Relaxed structures: Fm-3m Au(110) on R-3m BaSiF6(11-20)

5 cells of Au(110) on 2 of BaSiF6(11-20), with [1-11] along [0001]; the film is strained by −1.9% and −2.6% in the plane and +3.6% along its normal. The learned potential PET-MAD placed the film on the substrate, for up to three pairs of terminations. DFT then relaxed up to 6 Å on each side of the interface, with the rest of the substrate held and the rest of the film rigid, and the same atoms of each slab alone.

The interface (Au40Ba12F72Si12), relaxed in r2SCAN+rVV10:
136
Lattice="3.3983 6.0493 0 -6.0463 6.0493 0 0 0 48" pbc="T T F"
F -4.737 5.421 7.459
F -0.015 5.421 7.459
F -2.638 6.674 7.455
F 2.085 6.674 7.455
F -2.895 4.521 8.612
F 1.827 4.521 8.612
Si -3.684 6.047 8.587
Si 1.039 6.047 8.587
F -4.472 7.573 8.615
F 0.25 7.573 8.615
Ba -0.66 3.023 8.736
Ba -1.984 9.073 8.736
F -4.729 5.48 9.827
F -0.006 5.48 9.827
F -2.631 6.616 9.821
F 2.092 6.616 9.821
F 0.616 2.49 11.082
F -1.941 3.558 11.082
F -0.708 8.54 11.082
F -3.265 9.608 11.082
Ba -6.045 6.048 12.222
Ba -1.323 6.048 12.222
Si -3.023 3.024 12.278
Si 1.7 3.024 12.278
F -3.724 4.563 12.266
F 0.998 4.563 12.266
F -3.644 7.536 12.267
F 1.078 7.536 12.267
F 0.612 2.489 13.457
F -1.936 3.56 13.457
F -0.712 8.538 13.457
F -3.26 9.61 13.457
F -4.773 5.514 14.647
F -0.05 5.514 14.647
F -2.598 6.585 14.647
F 2.124 6.585 14.647
Ba -0.662 3.025 15.835
F -2.979 4.506 15.835
F 1.743 4.506 15.835
Si -3.685 6.049 15.835
Si 1.037 6.049 15.835
F -4.391 7.592 15.835
F 0.331 7.592 15.835
Ba -1.986 9.074 15.835
F -4.773 5.514 17.022
F -0.05 5.514 17.022
F -2.598 6.585 17.022
F 2.124 6.585 17.022
F 0.612 2.489 18.213
F -1.936 3.56 18.213
F -0.712 8.538 18.213
F -3.26 9.61 18.213
Ba 0 0 19.4
Si -3.023 3.025 19.4
Si 1.699 3.025 19.4
F -3.729 4.568 19.4
F 0.993 4.568 19.4
Ba -1.324 6.049 19.4
F -3.641 7.531 19.4
F 1.081 7.531 19.4
F 0.612 2.489 20.588
F -1.936 3.56 20.588
F -0.712 8.538 20.588
F -3.26 9.61 20.588
F -4.773 5.514 21.778
F -0.05 5.514 21.778
F -2.598 6.585 21.778
F 2.124 6.585 21.778
Ba -0.672 3.03 22.979
F -2.982 4.513 22.967
F 1.741 4.507 22.955
Si 1.038 6.045 22.961
Si -3.686 6.052 22.961
F -4.39 7.59 22.965
F 0.336 7.586 22.962
Ba -1.977 9.069 22.98
F -4.765 5.515 24.159
F -0.048 5.515 24.153
F -2.597 6.579 24.152
F 2.12 6.582 24.157
F 0.638 2.473 25.318
F -3.286 9.639 25.32
F -1.98 3.585 25.39
F -0.682 8.519 25.397
Ba 0 0.006 26.512
Si 1.7 3.03 26.524
F 0.941 4.561 26.528
Ba -1.323 6.048 26.546
F -3.587 7.546 26.54
F -3.786 4.565 26.621
F 1.132 7.535 26.608
Si 0.373 9.074 26.622
F 0.633 2.44 27.672
F -3.277 9.674 27.67
F -1.946 3.607 27.755
F -0.684 8.476 27.77
Au -0.819 1.649 30.12
Au -2.52 5.349 30.082
Au 0.044 6.495 30.072
Au -1.662 10.177 30.118
Au -4.259 8.929 30.182
Au -0.388 4.101 31.46
Au 2.195 5.308 31.473
Au -4.677 6.515 31.477
Au -2.086 7.731 31.468
Au 0.462 8.943 31.468
Au -0.787 1.685 33.062
Au -2.519 5.309 33.066
Au 0.044 6.521 33.065
Au -4.264 8.941 33.062
Au -1.69 10.146 33.06
Au -0.368 4.1 34.549
Au 2.201 5.311 34.538
Au -4.678 6.521 34.538
Au -2.109 7.733 34.547
Au 0.46 8.941 34.55
Au -0.784 1.682 36.103
Au -2.522 5.312 36.103
Au 0.046 6.522 36.103
Au -4.261 8.941 36.103
Au -1.693 10.151 36.103
Au -0.364 4.103 37.593
Au 2.204 5.313 37.593
Au -4.672 6.523 37.593
Au -2.103 7.732 37.593
Au 0.465 8.942 37.593
Au -0.779 1.681 39.189
Au -2.518 5.31 39.189
Au 0.05 6.52 39.189
Au -4.257 8.94 39.189
Au -1.689 10.15 39.189
Au -0.364 4.1 40.554
Au 2.204 5.31 40.554
Au -4.672 6.52 40.554
Au -2.103 7.73 40.554
Au 0.465 8.94 40.554

The strained slab of Fm-3m Au(110) alone (Au40), relaxed in r2SCAN+rVV10:
40
Lattice="3.3983 6.0493 0 -6.0463 6.0493 0 0 0 24" pbc="T T F"
Au -0.788 1.692 6.785
Au -2.527 5.322 6.785
Au 0.042 6.532 6.785
Au -4.266 8.951 6.785
Au -1.697 10.161 6.785
Au -0.373 4.112 8.137
Au 2.195 5.322 8.137
Au -4.681 6.532 8.137
Au -2.112 7.742 8.137
Au 0.456 8.952 8.137
Au -0.789 1.692 9.73
Au -2.528 5.322 9.73
Au 0.041 6.532 9.73
Au -4.267 8.952 9.73
Au -1.698 10.162 9.73
Au -0.374 4.112 11.206
Au 2.194 5.322 11.206
Au -4.681 6.532 11.206
Au -2.113 7.742 11.206
Au 0.456 8.952 11.206
Au -0.789 1.693 12.765
Au -2.528 5.322 12.765
Au 0.041 6.532 12.765
Au -4.267 8.952 12.765
Au -1.698 10.162 12.765
Au -0.37 4.113 14.255
Au 2.199 5.323 14.255
Au -4.677 6.533 14.255
Au -2.108 7.743 14.255
Au 0.46 8.953 14.255
Au -0.785 1.691 15.851
Au -2.523 5.321 15.851
Au 0.045 6.531 15.851
Au -4.262 8.95 15.851
Au -1.694 10.16 15.851
Au -0.37 4.111 17.216
Au 2.199 5.321 17.216
Au -4.677 6.531 17.216
Au -2.109 7.74 17.216
Au 0.46 8.95 17.216
